Relaxed structures from a DFT study of the aqueous equilibrium [Ru(H2O)6]³⁺ + S2O3²⁻ ⇌ [Ru(S2O3)(H2O)5]⁺ + H2O; ligand, in any protonation state: thiosulfate

They can include metastable forms and fragments. Learned potentials proposed many of the starting structures.

A dissolved species (10 H, 8 O, 1 Ru and 2 S atoms, charge +1, doublet), relaxed in B3LYP-D4 in a continuum of water:
21
pbc="F F F"
Ru 0.007 -0.088 -0.506
S -1.115 -1.588 0.735
S -1.235 -0.725 2.674
O -1.91 -1.708 3.506
O -1.993 0.531 2.514
O 0.16 -0.465 3.078
O -1.469 -0.109 -1.989
O -0.887 1.597 0.35
O 0.933 -1.688 -1.526
O 1.103 1.268 -1.764
O 1.545 0.1 0.878
H 1.054 -1.521 -2.477
H 1.625 0.855 -2.473
H -1.385 1.38 1.186
H 1.202 -0.062 1.801
H -2.088 0.641 -1.947
H 1.707 1.873 -1.3
H 1.816 -1.915 -1.184
H -0.229 2.27 0.599
H -1.121 -0.123 -2.898
H 2.279 -0.523 0.742

A dissolved species (8 H, 7 O, 1 Ru and 2 S atoms, charge +1, doublet), relaxed in B3LYP-D4 in a continuum of water:
18
pbc="F F F"
Ru 0.2 0.057 0.029
S -0.09 0.544 2.204
S -2.134 0.64 1.633
O -1.875 0.248 0.176
O -2.919 -0.364 2.324
O -2.637 1.995 1.743
O 2.318 -0.061 -0.015
O 0.082 -1.985 0.28
O 0.327 2.049 -0.507
O 0.228 -0.349 -2.091
H 2.679 -0.3 -0.888
H 0.927 -0.954 -2.396
H -0.758 -2.368 0.589
H -0.397 2.364 -1.077
H 0.795 -2.417 0.783
H 2.7 -0.708 0.603
H 1.159 2.308 -0.941
H -0.606 -0.699 -2.449

A dissolved species (10 H, 8 O, 1 Ru and 2 S atoms, charge +1, doublet), relaxed in B3LYP-D4 in a continuum of water:
21
pbc="F F F"
Ru -0.119 -0.047 -0.483
S 1.15 -1.672 0.423
S 1.602 -0.989 2.384
O 2.376 0.255 2.209
O 0.3 -0.726 3.026
O 2.357 -2.059 3.015
O -1.408 0.048 1.141
O 0.97 1.526 0.356
O 1.096 0.026 -2.188
O -1.347 1.449 -1.418
O -1.289 -1.511 -1.445
H -0.926 -0.199 1.978
H -2.172 -0.549 1.072
H 1.591 1.224 1.076
H 0.392 2.193 0.766
H 0.624 0.301 -2.994
H 1.861 0.622 -2.108
H -1.936 1.128 -2.123
H -1.904 1.967 -0.812
H -0.994 -1.733 -2.346
H -2.224 -1.253 -1.529

A dissolved species (10 H, 8 O, 1 Ru and 2 S atoms, charge +1, doublet), relaxed in B3LYP-D4 in a continuum of water:
21
pbc="F F F"
Ru 0.02 0.412 0.269
S -1.927 -0.024 -0.772
S -1.63 -1.888 -1.748
O -1.237 -2.836 -0.689
O -0.531 -1.67 -2.71
O -2.897 -2.211 -2.381
O 1.816 0.876 1.358
O 1.22 -0.268 -1.301
O -1.037 1.178 1.922
O 0.158 -1.479 1.122
O 0.071 2.341 -0.537
H 2.629 0.452 1.032
H -0.557 1.06 2.761
H -0.243 -1.538 2.006
H 0.714 -0.824 -1.957
H 0.607 2.427 -1.345
H -1.235 2.129 1.866
H 0.397 3.021 0.08
H 2.021 1.823 1.45
H -0.307 -2.153 0.554
H 1.949 -0.827 -0.981

A dissolved species (10 H, 8 O, 1 Ru and 2 S atoms, charge +1, doublet), relaxed in B3LYP-D4 in a continuum of water:
21
pbc="F F F"
Ru -0.156 0.019 0.486
S 0.665 1.728 -0.717
S 1.186 0.887 -2.603
O -0.06 0.318 -3.149
O 2.175 -0.167 -2.31
O 1.719 1.985 -3.391
O -1.28 -0.789 -1.077
O 1.36 -1.311 -0.053
O -0.901 -1.573 1.726
O 0.899 0.699 2.178
O -1.799 1.127 1.158
H -1.598 -1.323 2.357
H 0.505 0.397 3.016
H -1.604 1.875 1.75
H -0.954 -0.475 -1.966
H 1.793 -1.041 -0.909
H 1.833 0.426 2.214
H -2.4 1.47 0.473
H -1.237 -2.348 1.243
H -2.221 -0.544 -1.032
H 2.075 -1.362 0.605

A dissolved species (8 H, 7 O, 1 Ru and 2 S atoms, charge +1, doublet), relaxed in B3LYP-D4 in a continuum of water:
18
pbc="F F F"
Ru 0.209 -0.009 -0.048
S -0.788 -1.153 -1.706
S -2.5 -0.066 -1.067
O -1.759 0.688 0.041
O -3.507 -0.957 -0.526
O -2.965 0.831 -2.106
O 0.756 1.584 -1.239
O 0.951 1.224 1.566
O -0.193 -1.409 1.408
O 2.181 -0.759 -0.266
H 0.239 -2.279 1.332
H 0.05 2.154 -1.591
H 1.687 0.847 2.078
H 2.276 -1.709 -0.08
H 2.831 -0.318 0.309
H 1.373 1.408 -1.972
H -1.122 -1.57 1.649
H 0.28 1.492 2.218

A dissolved species (10 H, 8 O, 1 Ru and 2 S atoms, charge +1, doublet), relaxed in B3LYP-D4 in a continuum of water:
21
pbc="F F F"
Ru -0.179 0.089 0.437
S 0.662 1.766 -0.799
S 1.126 0.894 -2.683
O -0.148 0.373 -3.213
O 2.073 -0.2 -2.394
O 1.697 1.963 -3.485
O -1.287 -0.772 -1.115
O 1.341 -1.244 -0.063
O -1.01 -1.459 1.672
O 0.87 0.823 2.113
O -1.792 1.287 1.038
H -0.72 -2.362 1.457
H 0.46 0.58 2.962
H -2.66 1.001 0.702
H -1.006 -0.431 -2.009
H 1.732 -1.02 -0.953
H 1.796 0.53 2.176
H -1.89 1.373 2.003
H -0.906 -1.36 2.634
H -2.241 -0.597 -1.046
H 2.084 -1.234 0.566

A dissolved species with 12 outer waters (34 H, 20 O, 1 Ru and 2 S atoms, charge +1, doublet), relaxed in B3LYP-D4 in a continuum of water:
57
pbc="F F F"
Ru 0.141 -0.019 0.526
S 1.678 -1.653 0.883
S 2.677 -1.096 2.651
O 3.331 0.204 2.36
O 1.64 -0.941 3.685
O 3.632 -2.159 2.929
O -0.707 -0.452 2.379
O 1.205 1.552 1.444
O 0.903 0.587 -1.281
O -1.48 1.363 0.186
O -0.999 -1.504 -0.473
H 0.007 -0.631 3.037
H -1.304 -1.27 2.321
H 2.018 1.257 1.922
H 0.64 2.117 2.055
H 0.372 0.424 -2.106
H 1.258 1.512 -1.289
H -2.008 1.095 -0.607
H -1.219 2.319 0.068
H -0.425 -1.939 -1.173
H -1.733 -1.071 -0.976
O -2.324 -2.422 1.893
H -3.172 -1.912 1.922
H -2.042 -2.401 0.958
O -2.635 0.119 -1.896
H -3.539 0.026 -2.233
H -2.024 0.086 -2.67
O -2.772 1.413 2.68
H -2.09 0.761 2.938
H -2.557 1.528 1.731
O 3.264 -1.63 -2.14
H 3.506 -0.912 -1.51
H 3.6 -1.329 -2.998
O 4.113 0.493 -0.451
H 3.891 0.39 0.496
H 3.576 1.248 -0.737
O -0.715 3.918 0.022
H 0.169 3.861 -0.406
H -1.23 4.564 -0.483
O -0.392 3.218 2.726
H -1.222 2.741 2.924
H -0.581 3.674 1.878
O -0.448 -0.187 -3.46
H -0.105 -1.101 -3.3
H -0.148 0.074 -4.344
O 0.567 -5.094 -2.956
H -0.051 -5.579 -2.387
H 0.268 -5.287 -3.859
O -4.513 -0.774 2.179
H -4.022 0.06 2.36
H -5.029 -0.593 1.378
O 0.62 -2.416 -2.356
H 1.569 -2.153 -2.251
H 0.61 -3.376 -2.586
O 1.773 3.072 -0.772
H 2.616 3.505 -0.973
H 1.844 2.718 0.142
